Relaxed point defects in ZnLa2O4 (Cmce)

Each is one defect in a periodic cell, named by the atoms that it adds and removes. Nearby atoms may have rearranged, and its site needn't be the most stable one. Unless it was free, the lattice is the bulk crystal's, which may come from another functional.

One O vacancy (La24O47Zn12), relaxed in r2SCAN:
83
Lattice="0 0 -11.344 -8.251 6.2971 -5.672 16.502 0 11.344" pbc="T T T"
Zn -8.004 6.293 -16.764
Zn -5.748 6.293 -14.432
O -6.899 6.104 -12.792
O -4.182 6.135 -12.842
Zn -2.772 6.296 -11.376
La -5.521 4.568 -11.3
La -0.034 4.568 -11.261
O -2.619 4.008 -10.998
O -0.179 4.035 -8.879
La -2.708 4.567 -8.618
La 2.784 4.568 -8.591
Zn -5.508 6.237 -8.533
La -0.028 1.778 -8.37
O 2.502 2.317 -8.169
O -2.911 2.307 -8.144
O -6.853 6.104 -7.06
O -4.106 6.103 -7.125
O -1.374 6.105 -7.087
O 1.381 6.096 -7.078
O 4.143 6.097 -7.091
O 5.301 2.307 -6.065
O -0.224 2.316 -6.037
La 2.78 1.723 -5.811
La -5.436 4.505 -5.652
Zn -2.766 6.244 -5.674
Zn 2.757 6.239 -5.664
La 0.031 4.56 -5.578
La 5.608 4.568 -5.606
O -2.918 4.008 -5.298
O 2.584 4.009 -5.311
O 8.146 3.988 -5.271
O 4.113 0.071 -4.291
O 9.626 0.074 -4.254
O 1.375 0.343 -4.254
O 6.866 0.337 -4.266
O 0.166 4.009 -3.197
O 5.668 4.008 -3.21
O 11.106 3.988 -3.237
La 8.187 4.505 -2.856
La -2.858 4.568 -2.902
La 2.719 4.56 -2.93
Zn 8.241 0.01 -2.835
La 5.458 1.725 -2.758
Zn -0.006 6.239 -2.844
Zn 5.517 6.244 -2.834
La -0.029 1.723 -2.697
La 10.964 1.721 -2.725
O 2.975 2.316 -2.471
O -2.55 2.307 -2.443
O 8.428 2.261 -2.422
O -1.392 6.097 -1.417
O 1.369 6.096 -1.43
O 4.124 6.105 -1.421
O 6.856 6.103 -1.383
O 5.661 2.307 -0.364
O 11.22 2.315 -0.374
O 0.249 2.317 -0.339
La 8.192 1.729 -0.058
La 13.754 1.717 -0.082
La 2.778 1.778 -0.138
Zn 8.258 6.237 0.025
La 5.459 4.567 0.11
O 2.93 4.035 0.371
O 8.386 4.015 0.365
O 6.842 0.072 1.431
O 12.41 0.072 1.405
O 4.057 0.303 1.374
O 9.626 0.33 1.418
O 15.195 0.303 1.462
O 5.369 4.008 2.49
O 10.867 4.015 2.471
La 8.271 4.568 2.792
La 5.498 1.717 2.918
La 11.06 1.729 2.894
Zn 5.522 6.296 2.868
O 8.032 2.315 3.21
O 6.932 6.135 4.334
O 10.825 2.261 5.258
La 8.289 1.721 5.561
La 13.794 1.725 5.594
Zn 11.011 0.01 5.671
O 15.139 0.071 7.127
O 12.386 0.337 7.102
